Relaxed surfaces of YBaO2H (P4/mmm)

Miller indices refer to the conventional cell with roughly a = 4.3 Å, c = 4.5 Å. A slab's termination, or an adsorbate's site, needn't be the most stable one. Unless it was free, the lattice is the bulk crystal's, which may come from another functional.

A (001) slab (8 Ba, 8 H, 16 O and 8 Y atoms), relaxed in r2SCAN with the first 16 atoms held:
40
Lattice="4.4284 0 0 0 8.8569 0 0 0 32.5215" pbc="T T F"
Y 0 0 14.171
O 2.214 0 14.171
O 0 2.214 14.171
Y 0 4.428 14.171
O 2.214 4.428 14.171
O 0 6.643 14.171
H 0 0 16.261
Ba 2.214 2.214 16.261
H 0 4.428 16.261
Ba 2.214 6.643 16.261
Y 0 0 18.351
O 2.214 0 18.351
O 0 2.214 18.351
Y 0 4.428 18.351
O 2.214 4.428 18.351
O 0 6.643 18.351
H 0 4.153 7.744
Ba 2.214 2.418 8.383
O 2.214 0.106 9.581
O 0 2.178 9.782
Y 0 4.592 9.938
Y 0 8.769 9.94
O 2.214 4.31 10.242
O 0 6.674 10.603
H 0 0.308 11.996
H 0 4.126 12.05
Ba 2.214 6.562 12.134
Ba 2.214 2.313 12.189
Ba 2.214 6.742 20.333
Ba 2.214 2.133 20.388
H 0 4.736 20.525
H 0 8.554 20.472
O 0 2.246 21.918
O 2.214 8.739 22.279
Y 0 0.164 22.583
Y 0 4.34 22.581
O 0 6.606 22.74
O 2.214 4.535 22.94
Ba 2.214 6.846 24.139
H 0 8.581 24.777

A (001) slab (4 Ba, 4 H, 8 O and 4 Y atoms), relaxed in r2SCAN with the first 10 atoms held:
20
Lattice="4.4284 0 0 0 4.4284 0 0 0 30.4313" pbc="T T F"
Y 0 0 12.08
O 2.214 0 12.08
O 0 2.214 12.08
H 0 0 14.171
Ba 2.214 2.214 14.171
Y 0 0 16.261
O 2.214 0 16.261
O 0 2.214 16.261
H 0 0 18.351
Ba 2.214 2.214 18.351
Y 0 0 7.868
O 2.214 0 8.16
O 0 2.214 8.16
Ba 2.214 2.214 9.798
H 0 0 9.95
Y 0 0 20.537
O 2.214 0 20.671
O 0 2.214 20.671
Ba 2.214 2.214 22.314
H 0 0 22.791
